Relaxed structures from a DFT study of an O vacancy near the interface of SiO2 on 4H-SiC(11-20)

They can include metastable forms and reference structures, such as a clean host or a free molecule. Learned potentials proposed many of the starting structures, and made any amorphous part.

A periodic cell (C80H4O56Si106, charge +2), relaxed in r2SCAN:
246
Lattice="10.6618 0 0 0 10.0772 0 0.455 0.5969 26.1351" pbc="T T T"
Si 2.643 0.128 0.547
C 8.073 2.146 0.526
C 2.758 2.056 0.563
Si 6.317 7.62 0.636
C 0.902 9.461 0.646
C 6.429 9.52 0.554
Si 8.124 0.26 0.723
Si 0.966 2.625 0.722
Si 4.533 5.188 0.701
C 4.512 7.081 0.652
Si 6.298 2.738 0.751
C 0.886 4.524 0.754
C 6.298 4.606 0.801
Si 9.878 5.353 0.768
C 10.02 7.208 0.768
Si 1.137 7.663 0.893
Si 5.403 0.15 2.118
Si 8.988 2.73 2.133
C 3.605 9.612 2.143
Si 0.087 0.133 2.181
C 0.085 2.029 2.229
C 5.423 2.035 2.236
Si 3.649 2.652 2.154
C 3.644 4.541 2.224
C 7.23 7.108 2.211
Si 3.685 7.714 2.236
Si 9.007 7.767 2.238
C 8.961 9.654 2.249
C 8.99 4.618 2.265
Si 1.869 5.153 2.262
Si 7.211 5.224 2.29
C 1.954 7.025 2.367
Si 2.763 0.159 3.721
C 2.76 2.05 3.728
C 8.096 2.084 3.718
C 6.305 9.614 3.706
Si 8.085 0.193 3.762
Si 0.976 2.666 3.768
Si 6.313 2.679 3.766
C 0.98 4.55 3.804
C 6.311 4.568 3.804
Si 4.538 5.195 3.761
Si 9.875 5.211 3.795
C 4.575 7.094 3.766
C 9.879 7.108 3.788
Si 1.003 7.713 3.817
Si 6.341 7.73 3.753
C 0.986 9.6 3.752
Si 0.1 0.163 5.296
Si 5.426 0.164 5.271
C 0.096 2.052 5.314
C 5.43 2.054 5.308
Si 3.651 2.678 5.277
Si 8.985 2.69 5.284
C 3.655 4.567 5.31
C 8.986 4.574 5.329
Si 1.88 5.197 5.321
Si 7.21 5.206 5.321
C 1.891 7.09 5.343
C 7.221 7.101 5.303
Si 3.668 7.719 5.3
Si 8.992 7.73 5.317
C 3.653 9.606 5.279
C 8.978 9.619 5.303
Si 2.769 0.163 6.827
Si 8.099 0.169 6.84
C 2.768 2.057 6.829
C 8.098 2.062 6.838
Si 0.991 2.682 6.849
Si 6.323 2.684 6.844
Si 4.552 5.204 6.842
C 4.558 7.096 6.838
Si 6.332 7.725 6.838
C 0.993 9.611 6.844
C 6.323 9.612 6.826
C 0.995 4.569 6.867
C 6.325 4.571 6.863
Si 9.885 5.208 6.852
C 9.888 7.101 6.854
Si 1.003 7.723 6.865
C 5.434 2.058 8.392
C 10.765 2.061 8.403
Si 3.658 2.684 8.366
Si 8.993 2.689 8.377
C 3.668 4.57 8.39
C 8.999 4.574 8.393
Si 1.895 5.206 8.395
Si 7.227 5.209 8.385
C 1.899 7.1 8.399
C 7.229 7.101 8.379
Si 3.673 7.721 8.375
Si 9.004 7.727 8.388
C 3.663 9.609 8.373
C 8.993 9.615 8.382
Si 5.437 10.241 8.373
Si 10.768 10.245 8.387
C 2.768 2.055 9.905
C 8.102 2.062 9.927
Si 0.995 2.691 9.941
Si 6.33 2.688 9.924
C 1.013 4.575 9.945
C 6.343 4.572 9.936
Si 4.569 5.205 9.92
Si 9.902 5.21 9.918
C 4.575 7.096 9.905
C 9.907 7.102 9.923
Si 1.017 7.728 9.934
Si 6.351 7.724 9.916
C 0.998 9.619 9.933
C 6.331 9.614 9.92
Si 2.774 10.239 9.917
Si 8.107 10.244 9.92
Si 3.652 2.683 11.426
C 7.271 7.101 11.449
Si 3.694 7.711 11.438
C 5.427 2.061 11.483
C 10.761 2.079 11.52
Si 8.989 2.695 11.456
C 3.686 4.562 11.468
C 9.024 4.578 11.46
Si 1.919 5.213 11.477
Si 7.251 5.208 11.459
C 1.921 7.104 11.467
Si 9.044 7.734 11.464
C 3.669 9.601 11.462
C 8.998 9.621 11.459
Si 5.433 10.243 11.46
Si 10.773 10.257 11.48
C 2.731 2.035 12.925
C 4.644 7.041 12.92
C 8.068 2.041 13.007
Si 6.322 2.693 13.006
C 6.37 4.565 13.026
Si 4.594 5.162 13.01
Si 9.948 5.236 12.976
C 9.952 7.118 13.011
Si 1.074 7.746 13.023
Si 6.387 7.731 12.97
C 0.996 9.623 13.019
C 6.304 9.624 12.996
Si 2.763 10.232 12.996
Si 8.086 10.222 12.997
Si 1.004 2.733 13.065
C 1.08 4.625 13.058
Si 3.539 2.615 14.446
Si 3.88 7.669 14.441
Si 8.965 2.739 14.45
C 9.042 4.614 14.483
Si 7.3 5.298 14.503
C 7.264 7.158 14.523
Si 9.028 7.7 14.544
C 3.716 9.538 14.512
C 8.986 9.559 14.481
Si 10.701 10.217 14.528
C 5.349 2.022 14.619
C 10.713 2.037 14.6
C 3.729 4.5 14.608
Si 1.99 5.334 14.615
C 2.086 7.223 14.554
Si 5.488 10.196 14.602
H 8.502 9.94 15.388
H 2.873 2.083 15.652
O 0.965 5.058 15.841
O 4.783 7.263 15.775
O 3.067 9.501 15.811
O 5.51 2.682 15.857
O 6.455 4.976 15.863
Si 10.017 5.314 15.935
O 9.716 6.926 15.86
O 0.568 9.477 15.881
O 6.22 9.457 15.864
O 8.431 2.343 15.959
O 0.315 2.434 15.995
Si 4.993 4.3 16.011
Si 6.331 7.81 16.034
Si 1.786 8.419 16
Si 9.653 2.802 16.96
O 9.589 4.423 17.226
O 1.692 7.622 17.381
O 4.406 4.596 17.455
O 7.014 7.495 17.472
O 9.62 2.045 18.341
Si 4.637 4.285 19.028
Si 1.814 7.823 18.988
Si 7.272 8.131 18.979
O 8.723 8.871 19.028
O 3.406 8.043 19.19
O 5.957 9.061 19.178
O 4.107 2.807 19.3
O 6.202 4.368 19.4
O 0.736 8.97 19.388
O 3.788 10.432 19.621
Si 9.335 2.137 19.933
O 3.812 5.332 19.898
O 1.482 6.516 19.887
Si 4.493 9.028 19.864
Si 9.944 9.246 20.061
Si 3.365 1.746 20.238
O 1.776 2.012 20.21
O 7.797 2.477 20.242
O 7.329 7.115 20.228
O 9.752 0.703 20.496
O 10.236 3.261 20.655
Si 6.932 3.75 20.717
Si 2.546 5.711 20.821
Si 1.041 2.998 21.261
O 1.816 4.405 21.403
O 7.829 4.891 21.407
O 4.662 8.646 21.421
O 9.903 8.483 21.479
Si 7.35 6.404 21.688
O 3.754 1.795 21.801
O 5.825 3.318 21.796
O 3.149 6.574 22.052
O 5.835 6.444 22.278
Si 4.516 7.374 22.408
Si 5.033 2.227 22.665
O 0.995 2.313 22.742
O 8.353 7.028 22.811
O 5.958 0.938 22.931
Si 9.19 8.424 22.923
O 8.093 9.58 23.201
Si 7.23 0.677 23.883
O 8.102 2.043 23.925
O 4.434 7.908 23.925
O 10.032 3.817 24.026
O 4.537 2.86 24.057
Si 0.84 3.153 24.111
O 10.36 8.512 24.08
O 2.214 4.022 24.311
O 7.558 4.564 24.421
Si 8.642 3.334 24.729
Si 3.612 3.646 25.102
O 6.502 10.48 25.342
O 7.408 7.42 25.442
Si 3.929 8.351 25.368
O 4.286 5.075 25.527
Si 7.729 5.801 25.481
O 3.821 9.989 25.451
O 0.733 2.435 25.571
Si 10.502 9.156 25.578
O 9.362 10.297 25.577
H 6.001 2.875 25.721
O 9.335 5.652 25.671
O 2.421 7.763 25.681
H 1.862 5.519 26.015

A periodic cell (C80H4O56Si106, charge +2), relaxed in r2SCAN:
246
Lattice="10.6618 0 0 0 10.0772 0 0.455 0.5969 26.1351" pbc="T T T"
C 8.153 2.094 0.508
Si 2.84 0.203 0.614
C 2.862 2.096 0.583
C 4.582 7.098 0.584
C 6.48 9.544 0.61
Si 8.21 0.187 0.707
Si 1.047 2.595 0.75
Si 6.37 2.726 0.742
Si 4.589 5.202 0.679
Si 6.355 7.682 0.746
C 0.962 4.498 0.761
C 6.376 4.639 0.772
Si 9.961 5.282 0.841
C 9.995 7.154 0.764
Si 1.081 7.756 0.764
C 1.184 9.576 0.995
Si 5.492 0.186 2.163
C 5.494 2.073 2.24
Si 3.721 2.696 2.181
Si 9.037 2.719 2.155
C 3.71 4.588 2.214
Si 3.718 7.732 2.216
C 3.713 9.63 2.191
Si 0.135 0.21 2.309
C 0.141 2.073 2.266
C 9.031 4.605 2.287
Si 1.925 5.183 2.256
Si 7.263 5.236 2.317
C 1.949 7.088 2.276
C 7.272 7.122 2.259
Si 9.053 7.775 2.294
C 9.041 9.659 2.262
C 2.819 2.08 3.73
C 8.147 2.094 3.726
C 6.367 9.633 3.73
Si 2.83 0.187 3.758
Si 8.139 0.207 3.785
Si 1.038 2.704 3.799
Si 6.369 2.699 3.789
C 1.04 4.589 3.801
C 6.359 4.588 3.804
Si 4.586 5.218 3.779
Si 9.926 5.217 3.825
C 4.601 7.117 3.753
C 9.931 7.119 3.8
Si 1.052 7.73 3.811
Si 6.371 7.751 3.794
C 1.059 9.618 3.816
Si 0.141 0.191 5.345
Si 5.478 0.188 5.301
C 0.145 2.079 5.324
C 5.478 2.078 5.312
Si 3.701 2.701 5.299
Si 9.03 2.707 5.306
C 3.701 4.589 5.31
C 9.029 4.593 5.336
Si 1.929 5.218 5.341
Si 7.252 5.223 5.344
C 1.933 7.112 5.333
C 7.258 7.12 5.317
Si 3.705 7.741 5.309
Si 9.033 7.748 5.338
C 3.706 9.63 5.296
C 9.025 9.638 5.316
Si 2.811 0.185 6.848
C 2.808 2.078 6.832
C 8.137 2.081 6.842
C 4.592 7.116 6.837
C 6.362 9.631 6.838
Si 8.136 0.188 6.86
Si 1.031 2.704 6.872
Si 6.361 2.702 6.863
C 1.034 4.591 6.868
C 6.363 4.59 6.866
Si 4.589 5.221 6.859
Si 9.921 5.223 6.875
C 9.922 7.119 6.861
Si 1.036 7.74 6.872
Si 6.365 7.743 6.858
C 1.035 9.628 6.863
C 5.468 2.078 8.395
C 10.797 2.08 8.408
Si 3.691 2.7 8.383
Si 9.022 2.705 8.397
C 3.698 4.589 8.39
C 9.029 4.592 8.399
Si 1.924 5.221 8.411
Si 7.254 5.223 8.405
C 1.926 7.117 8.397
C 7.257 7.117 8.386
Si 3.701 7.739 8.382
Si 9.031 7.744 8.402
C 3.694 9.627 8.382
C 9.023 9.632 8.391
Si 5.469 10.261 8.389
Si 10.796 10.265 8.408
C 2.794 2.072 9.906
C 8.126 2.078 9.932
Si 6.351 2.702 9.945
C 1.035 4.591 9.947
C 6.365 4.589 9.94
Si 4.59 5.218 9.933
Si 9.923 5.223 9.936
C 4.596 7.111 9.902
C 9.928 7.117 9.929
Si 1.036 7.743 9.939
Si 6.371 7.741 9.925
C 1.02 9.634 9.939
C 6.353 9.63 9.925
Si 2.798 10.257 9.927
Si 8.129 10.261 9.933
Si 1.02 2.705 9.959
Si 3.672 2.695 11.44
C 7.284 7.115 11.448
Si 3.707 7.726 11.435
C 5.448 2.078 11.487
C 10.778 2.093 11.52
Si 9.006 2.706 11.474
C 3.7 4.575 11.467
C 9.038 4.591 11.467
Si 1.933 5.224 11.486
Si 7.262 5.22 11.474
C 1.933 7.117 11.464
Si 9.054 7.747 11.473
C 3.683 9.616 11.463
C 9.011 9.635 11.465
Si 5.448 10.263 11.466
Si 10.786 10.272 11.488
C 2.74 2.047 12.921
C 4.652 7.049 12.905
C 8.085 2.057 13.012
Si 6.333 2.702 13.038
C 6.379 4.579 13.03
Si 4.601 5.172 13.012
Si 9.951 5.244 12.987
C 9.954 7.126 13.016
Si 6.389 7.747 12.962
Si 1.074 7.756 13.018
C 1.001 9.633 13.02
C 6.31 9.639 12.997
Si 2.768 10.246 12.998
Si 8.09 10.238 13.003
Si 1.019 2.741 13.072
C 1.083 4.635 13.058
Si 3.557 2.613 14.448
Si 3.859 7.687 14.405
Si 8.976 2.743 14.463
C 9.038 4.621 14.496
Si 7.289 5.307 14.513
C 2.076 7.223 14.534
C 7.262 7.166 14.508
Si 9.023 7.712 14.547
C 3.718 9.539 14.495
C 8.989 9.568 14.484
Si 10.7 10.229 14.527
C 5.358 2.045 14.594
C 10.725 2.048 14.6
C 3.725 4.51 14.598
Si 1.991 5.34 14.61
Si 5.464 10.223 14.595
H 8.501 9.949 15.39
H 2.871 2.091 15.645
O 4.75 7.261 15.739
O 0.964 5.07 15.839
O 3.062 9.492 15.811
O 5.482 2.702 15.877
O 6.43 5.008 15.875
Si 10.017 5.323 15.939
O 9.7 6.934 15.871
O 0.563 9.48 15.88
O 6.199 9.463 15.85
O 8.458 2.344 15.985
O 0.346 2.441 16.002
Si 4.976 4.304 16.003
Si 6.288 7.814 15.974
Si 1.782 8.418 15.967
Si 9.695 2.808 16.963
O 9.609 4.427 17.241
O 1.657 7.595 17.337
O 4.322 4.602 17.436
O 6.917 7.459 17.426
O 9.709 2.054 18.359
Si 1.714 7.742 18.939
Si 7.117 8.115 18.9
Si 4.522 4.227 18.988
O 8.576 8.835 18.967
O 5.817 9.067 19.112
O 4.058 2.717 19.246
O 3.299 7.943 19.225
O 6.09 4.317 19.353
O 0.616 8.872 19.352
O 3.589 10.356 19.614
O 1.353 6.414 19.802
Si 4.369 8.986 19.827
Si 9.302 2.066 19.917
O 3.673 5.197 19.938
Si 9.814 9.161 19.974
O 7.746 2.416 20.12
O 7.105 7.071 20.128
Si 3.283 1.709 20.209
O 1.708 2.045 20.211
O 9.661 0.605 20.467
Si 6.863 3.662 20.614
O 10.124 3.141 20.796
Si 2.397 5.667 20.8
Si 0.97 2.958 21.316
O 7.709 4.845 21.307
O 9.691 8.322 21.359
O 4.599 8.622 21.389
O 1.657 4.407 21.478
Si 7.06 6.298 21.537
O 5.814 3.206 21.738
O 3.711 1.746 21.773
O 2.938 6.629 22
O 5.544 6.264 22.117
Si 4.353 7.341 22.34
Si 4.989 2.178 22.633
O 7.924 6.998 22.718
Si 8.907 8.27 22.74
O 1.051 2.224 22.78
O 5.893 0.891 22.972
O 8.025 9.555 23.162
Si 7.185 0.648 23.887
O 8.11 1.979 23.937
O 4.409 7.891 23.87
O 4.553 2.866 24.025
O 9.953 8.009 23.976
O 10.105 3.71 24.076
Si 0.913 3.048 24.152
O 2.241 3.981 24.354
O 7.67 4.538 24.419
Si 8.7 3.249 24.736
Si 3.672 3.653 25.102
Si 3.954 8.395 25.316
O 6.524 10.424 25.369
O 4.344 5.091 25.503
Si 7.875 5.738 25.497
Si 9.51 8.364 25.466
O 3.872 10.034 25.461
O 0.841 2.318 25.621
O 7.847 7.563 25.584
O 2.414 7.877 25.598
O 9.34 9.976 25.602
H 6.058 2.893 25.708
O 9.469 5.602 25.679
H 1.898 5.511 26.007

A periodic cell (C80H4O56Si106, charge +1, net moment 1 μB), relaxed in HSE06:
246
Lattice="10.6618 0 0 0 10.0772 0 0.455 0.5969 26.1351" pbc="T T T"
C 8.153 2.089 0.53
Si 2.821 0.18 0.641
C 2.859 2.085 0.595
C 4.582 7.088 0.598
C 6.477 9.539 0.625
Si 8.207 0.174 0.73
Si 4.588 5.196 0.707
Si 1.049 2.596 0.769
Si 6.371 2.721 0.767
C 0.967 4.497 0.787
C 6.376 4.632 0.805
C 9.994 7.146 0.78
Si 6.352 7.675 0.767
Si 1.082 7.765 0.785
Si 9.967 5.279 0.872
C 1.145 9.582 0.946
Si 5.487 0.172 2.182
Si 3.718 2.685 2.192
Si 9.041 2.708 2.173
C 3.709 4.577 2.233
Si 3.714 7.731 2.228
C 3.719 9.629 2.196
Si 0.149 0.191 2.313
C 0.14 2.063 2.278
C 5.492 2.062 2.256
C 9.032 4.596 2.308
Si 1.928 5.185 2.276
Si 7.267 5.23 2.342
C 1.948 7.08 2.283
C 7.275 7.115 2.275
Si 9.055 7.771 2.306
C 9.044 9.653 2.277
C 2.818 2.071 3.738
C 8.147 2.085 3.737
C 6.373 9.627 3.741
Si 2.826 0.176 3.762
Si 8.142 0.197 3.795
Si 1.038 2.695 3.806
Si 6.369 2.689 3.799
C 1.042 4.58 3.814
C 6.359 4.579 3.821
Si 4.588 5.212 3.79
Si 9.931 5.211 3.838
C 4.604 7.11 3.76
C 9.935 7.112 3.809
Si 1.056 7.731 3.816
Si 6.372 7.745 3.805
C 1.051 9.617 3.822
Si 0.151 0.178 5.347
Si 5.477 0.178 5.304
C 0.146 2.07 5.33
C 5.477 2.069 5.319
Si 3.7 2.692 5.301
Si 9.033 2.698 5.311
C 3.702 4.582 5.317
C 9.031 4.585 5.345
Si 1.931 5.213 5.347
C 1.936 7.106 5.337
C 7.263 7.112 5.324
Si 3.707 7.734 5.313
Si 9.037 7.741 5.342
C 3.706 9.623 5.299
C 9.031 9.631 5.321
Si 7.256 5.216 5.353
Si 2.811 0.176 6.848
C 2.808 2.07 6.832
C 8.138 2.073 6.843
C 4.596 7.108 6.837
C 6.364 9.624 6.839
Si 8.139 0.18 6.86
Si 1.032 2.696 6.873
Si 6.362 2.694 6.865
C 1.037 4.584 6.871
C 6.365 4.583 6.87
Si 4.591 5.214 6.86
Si 9.925 5.216 6.878
C 9.928 7.112 6.863
Si 1.042 7.735 6.872
Si 6.369 7.736 6.86
C 1.036 9.623 6.869
C 5.468 2.07 8.393
C 10.798 2.073 8.406
Si 3.692 2.693 8.379
Si 9.024 2.697 8.395
C 3.701 4.581 8.388
C 9.032 4.585 8.397
Si 1.928 5.215 8.409
Si 7.257 5.216 8.405
C 1.931 7.11 8.395
C 7.262 7.11 8.383
Si 3.705 7.732 8.378
Si 9.036 7.737 8.399
C 3.696 9.62 8.378
C 9.026 9.626 8.388
Si 5.47 10.254 8.385
Si 10.801 10.257 8.405
C 2.795 2.065 9.899
C 8.127 2.072 9.925
Si 6.352 2.694 9.941
C 1.038 4.584 9.941
C 6.368 4.583 9.934
Si 4.594 5.211 9.928
Si 9.926 5.216 9.929
C 4.601 7.104 9.894
C 9.933 7.111 9.922
Si 1.041 7.737 9.933
Si 6.374 7.735 9.918
C 1.022 9.628 9.935
C 6.355 9.624 9.917
Si 2.799 10.25 9.92
Si 8.13 10.255 9.925
Si 1.022 2.697 9.954
Si 3.675 2.687 11.432
C 7.289 7.111 11.437
Si 3.711 7.72 11.424
C 5.45 2.073 11.476
C 10.778 2.088 11.508
Si 9.009 2.698 11.465
C 3.702 4.569 11.456
C 9.04 4.586 11.455
Si 1.937 5.217 11.477
Si 7.264 5.215 11.466
C 1.937 7.111 11.454
Si 9.058 7.743 11.46
C 3.685 9.61 11.45
C 9.014 9.629 11.453
Si 5.448 10.259 11.453
Si 10.788 10.266 11.476
C 2.738 2.042 12.904
C 4.657 7.042 12.887
Si 6.389 7.747 12.945
C 8.089 2.054 12.993
Si 6.334 2.694 13.034
C 1.085 4.629 13.044
C 6.383 4.577 13.014
Si 4.603 5.166 13
Si 9.954 5.238 12.969
C 9.96 7.12 12.998
Si 1.077 7.752 13.004
C 1.003 9.628 13.004
C 6.309 9.638 12.98
Si 2.768 10.24 12.983
Si 8.087 10.234 12.984
Si 1.021 2.731 13.059
Si 3.572 2.603 14.426
Si 8.982 2.739 14.442
Si 3.858 7.692 14.379
C 9.037 4.618 14.475
Si 7.286 5.308 14.493
C 2.079 7.216 14.517
C 7.264 7.167 14.488
Si 9.024 7.709 14.521
C 3.716 9.534 14.476
C 8.99 9.565 14.461
Si 10.698 10.227 14.504
C 10.728 2.048 14.588
C 5.359 2.052 14.558
C 3.725 4.507 14.578
Si 1.995 5.336 14.588
Si 5.445 10.232 14.567
H 8.497 9.942 15.364
H 2.878 2.092 15.624
O 4.753 7.273 15.713
O 0.964 5.073 15.815
O 9.697 6.93 15.845
O 3.059 9.487 15.782
O 6.198 9.473 15.817
O 5.474 2.703 15.853
O 6.425 5.021 15.852
Si 10.02 5.324 15.906
Si 6.285 7.829 15.943
Si 1.786 8.419 15.94
O 0.562 9.474 15.852
O 8.47 2.347 15.968
O 0.349 2.445 15.973
Si 4.984 4.288 15.977
Si 9.706 2.819 16.934
O 9.617 4.435 17.212
O 1.656 7.62 17.326
O 4.337 4.598 17.415
O 6.908 7.492 17.404
O 9.724 2.085 18.34
Si 1.692 7.767 18.923
Si 7.099 8.121 18.884
Si 4.51 4.248 18.969
O 8.552 8.842 18.982
O 5.8 9.065 19.117
O 3.267 7.989 19.236
O 4.017 2.757 19.257
O 0.585 8.881 19.338
O 6.068 4.321 19.363
O 3.619 10.393 19.623
O 1.341 6.438 19.789
Si 4.357 9.005 19.836
Si 9.309 2.097 19.893
O 3.664 5.245 19.893
Si 9.795 9.182 19.975
O 7.757 2.455 20.094
O 7.083 7.062 20.096
Si 3.284 1.731 20.229
O 1.705 2.033 20.245
O 9.647 0.632 20.438
Si 6.859 3.677 20.613
O 10.132 3.158 20.784
Si 2.394 5.692 20.773
Si 0.97 2.978 21.322
O 7.692 4.868 21.303
O 1.668 4.423 21.443
O 9.693 8.376 21.377
O 4.577 8.639 21.397
Si 7.044 6.322 21.519
O 5.839 3.198 21.748
O 3.724 1.77 21.785
O 2.931 6.64 21.982
O 5.533 6.292 22.107
Si 4.336 7.357 22.345
Si 4.998 2.194 22.655
O 7.909 7.037 22.682
O 1.05 2.271 22.793
Si 8.897 8.298 22.752
O 5.894 0.91 23.01
O 8.018 9.577 23.183
Si 7.186 0.663 23.925
O 4.382 7.888 23.877
O 8.109 1.992 23.971
O 4.551 2.893 24.033
O 9.928 8.007 23.989
O 10.093 3.725 24.085
Si 0.909 3.084 24.172
O 2.244 4.003 24.371
O 7.672 4.548 24.455
Si 8.703 3.259 24.771
Si 3.668 3.656 25.128
Si 3.941 8.386 25.335
O 6.531 10.431 25.401
O 4.348 5.086 25.532
Si 7.88 5.733 25.544
Si 9.502 8.352 25.488
O 3.872 10.019 25.485
O 0.832 2.357 25.629
O 7.847 7.544 25.606
O 2.41 7.862 25.618
O 9.32 9.96 25.619
H 6.058 2.902 25.726
O 9.472 5.588 25.714
H 1.9 5.515 26.034

A periodic cell (C80H4O56Si106), relaxed in HSE06:
246
Lattice="10.6618 0 0 0 10.0772 0 0.455 0.5969 26.1351" pbc="T T T"
Si 2.644 0.105 0.571
C 2.766 2.037 0.577
C 8.078 2.134 0.55
C 6.439 9.506 0.576
Si 8.12 0.24 0.749
Si 0.976 2.61 0.743
Si 4.542 5.172 0.73
C 4.52 7.064 0.661
Si 6.323 7.607 0.658
C 0.9 9.442 0.651
Si 6.303 2.724 0.777
C 0.895 4.509 0.773
C 6.304 4.59 0.83
Si 9.886 5.339 0.799
C 10.029 7.195 0.778
Si 1.145 7.644 0.914
Si 5.407 0.127 2.128
Si 0.09 0.114 2.199
C 0.09 2.013 2.239
C 5.427 2.016 2.249
Si 3.656 2.632 2.173
Si 8.994 2.714 2.151
C 3.651 4.523 2.239
C 7.24 7.091 2.223
Si 3.691 7.697 2.249
C 3.608 9.596 2.151
C 9 4.604 2.282
Si 1.879 5.134 2.284
Si 7.221 5.209 2.318
Si 9.015 7.754 2.253
C 8.972 9.639 2.263
C 1.965 7.007 2.38
Si 2.767 0.141 3.731
C 2.764 2.034 3.733
C 8.101 2.07 3.725
C 6.311 9.599 3.711
Si 8.087 0.176 3.772
Si 0.983 2.649 3.778
Si 6.318 2.66 3.778
C 0.987 4.535 3.813
C 6.318 4.552 3.814
Si 4.547 5.177 3.778
Si 9.884 5.195 3.813
C 4.585 7.079 3.771
C 9.888 7.095 3.795
Si 1.008 7.698 3.827
Si 6.349 7.715 3.763
C 0.994 9.585 3.757
Si 0.103 0.147 5.3
Si 5.431 0.148 5.276
C 0.1 2.038 5.316
C 5.435 2.04 5.311
Si 3.657 2.662 5.284
Si 8.989 2.674 5.291
C 3.661 4.553 5.313
C 8.992 4.561 5.333
Si 1.888 5.18 5.333
Si 7.216 5.19 5.333
C 1.898 7.076 5.346
C 7.227 7.087 5.306
Si 3.674 7.703 5.304
Si 8.997 7.715 5.321
C 3.658 9.592 5.28
C 8.982 9.606 5.305
Si 8.102 0.156 6.84
C 2.771 2.044 6.827
C 8.102 2.05 6.835
Si 6.325 2.669 6.849
Si 4.557 5.188 6.848
C 4.563 7.083 6.837
Si 6.336 7.711 6.839
C 0.996 9.598 6.842
C 6.326 9.599 6.823
Si 2.773 10.226 6.827
Si 0.994 2.667 6.853
C 1 4.556 6.867
C 6.33 4.559 6.863
Si 9.889 5.192 6.859
C 9.893 7.088 6.853
Si 1.007 7.709 6.866
C 5.438 2.047 8.387
C 10.768 2.05 8.398
Si 3.661 2.669 8.367
Si 8.993 2.675 8.379
C 3.671 4.558 8.385
C 9.002 4.563 8.388
Si 1.897 5.191 8.397
Si 7.228 5.193 8.39
C 1.902 7.087 8.394
C 7.232 7.088 8.374
Si 3.677 7.708 8.371
Si 9.006 7.714 8.384
C 3.664 9.597 8.367
C 8.994 9.603 8.376
Si 5.44 10.23 8.369
Si 10.771 10.233 8.383
C 2.771 2.044 9.897
C 8.103 2.052 9.917
Si 0.997 2.675 9.943
Si 6.327 2.674 9.929
C 1.015 4.563 9.938
C 6.345 4.563 9.928
Si 4.57 5.19 9.919
Si 9.902 5.196 9.915
C 4.577 7.084 9.895
C 9.909 7.091 9.914
Si 1.018 7.716 9.927
Si 6.351 7.714 9.909
C 0.998 9.608 9.924
C 6.33 9.604 9.909
Si 2.775 10.228 9.909
Si 8.107 10.234 9.911
Si 3.654 2.668 11.427
C 9.023 4.568 11.447
C 7.27 7.094 11.437
Si 3.695 7.701 11.426
C 3.666 9.592 11.447
C 8.995 9.611 11.444
Si 5.43 10.24 11.446
C 5.43 2.055 11.472
C 10.76 2.069 11.505
Si 8.99 2.68 11.451
C 3.686 4.551 11.456
Si 1.92 5.198 11.47
Si 7.246 5.197 11.456
C 1.921 7.092 11.455
Si 9.041 7.724 11.451
Si 10.771 10.247 11.466
C 2.724 2.025 12.908
C 4.644 7.027 12.899
C 8.072 2.038 12.98
Si 6.319 2.678 13.025
C 1.075 4.613 13.043
C 6.371 4.563 13.01
Si 4.59 5.15 12.999
Si 9.945 5.223 12.956
C 9.951 7.105 12.991
Si 1.071 7.735 13.008
Si 6.378 7.732 12.95
C 0.992 9.611 13
C 6.296 9.621 12.978
Si 2.759 10.222 12.982
Si 8.075 10.218 12.975
Si 1.006 2.714 13.056
Si 3.562 2.589 14.427
Si 8.966 2.726 14.422
Si 3.866 7.677 14.404
C 9.033 4.606 14.461
Si 7.285 5.299 14.482
C 2.078 7.203 14.534
C 7.26 7.16 14.5
Si 9.02 7.695 14.513
C 3.712 9.518 14.479
C 8.982 9.551 14.454
Si 10.69 10.211 14.5
C 5.349 2.036 14.553
C 10.709 2.031 14.583
C 3.722 4.492 14.587
Si 1.99 5.322 14.592
Si 5.441 10.217 14.567
H 8.488 9.927 15.357
H 2.871 2.079 15.628
O 4.776 7.277 15.743
O 5.478 2.685 15.846
O 6.44 5.003 15.844
O 0.957 5.053 15.816
O 9.702 6.918 15.833
O 0.555 9.458 15.85
O 3.053 9.482 15.785
O 6.204 9.476 15.823
O 8.435 2.342 15.94
Si 10.013 5.311 15.895
O 0.313 2.432 15.972
Si 5.001 4.272 15.976
Si 6.313 7.835 15.988
Si 1.783 8.41 15.959
Si 9.66 2.812 16.919
O 9.589 4.429 17.197
O 4.42 4.594 17.432
O 1.683 7.643 17.366
O 6.99 7.548 17.45
O 9.631 2.081 18.321
Si 4.632 4.296 18.994
Si 1.792 7.846 18.962
Si 7.25 8.157 18.953
O 8.698 8.901 19.038
O 3.38 8.065 19.203
O 5.935 9.078 19.196
O 4.143 2.811 19.305
O 6.18 4.411 19.42
O 0.711 8.984 19.374
O 3.763 10.45 19.628
Si 9.339 2.176 19.901
O 3.767 5.323 19.856
O 1.462 6.545 19.876
Si 4.469 9.048 19.867
Si 9.928 9.278 20.053
Si 3.382 1.774 20.244
O 1.8 2.065 20.226
O 7.807 2.531 20.216
O 7.322 7.132 20.197
O 9.743 0.74 20.468
O 10.242 3.281 20.647
Si 6.93 3.784 20.714
Si 2.532 5.737 20.794
Si 1.041 3.036 21.269
O 1.791 4.453 21.41
O 7.821 4.93 21.402
O 4.631 8.68 21.429
O 9.915 8.548 21.489
Si 7.349 6.447 21.665
O 3.788 1.809 21.802
O 5.854 3.326 21.811
O 3.157 6.589 22.02
O 5.838 6.497 22.259
Si 4.505 7.401 22.405
Si 5.056 2.242 22.68
O 1.002 2.349 22.746
O 8.36 7.073 22.774
Si 9.201 8.46 22.932
O 5.978 0.96 22.96
O 8.101 9.606 23.217
Si 7.242 0.69 23.925
O 4.407 7.902 23.928
O 8.115 2.051 23.96
O 4.537 2.873 24.061
Si 0.851 3.159 24.135
O 10.04 3.81 24.06
O 10.365 8.535 24.093
O 2.225 4.02 24.335
O 7.575 4.56 24.455
Si 8.655 3.332 24.781
Si 3.62 3.636 25.131
Si 3.929 8.334 25.389
O 6.513 10.463 25.363
Si 7.738 5.786 25.527
O 7.416 7.398 25.466
O 3.817 9.968 25.468
O 0.754 2.424 25.58
O 4.297 5.059 25.553
Si 10.515 9.163 25.607
O 9.365 10.292 25.598
H 6.002 2.878 25.74
O 9.344 5.632 25.702
O 2.424 7.747 25.696
H 1.872 5.506 26.037
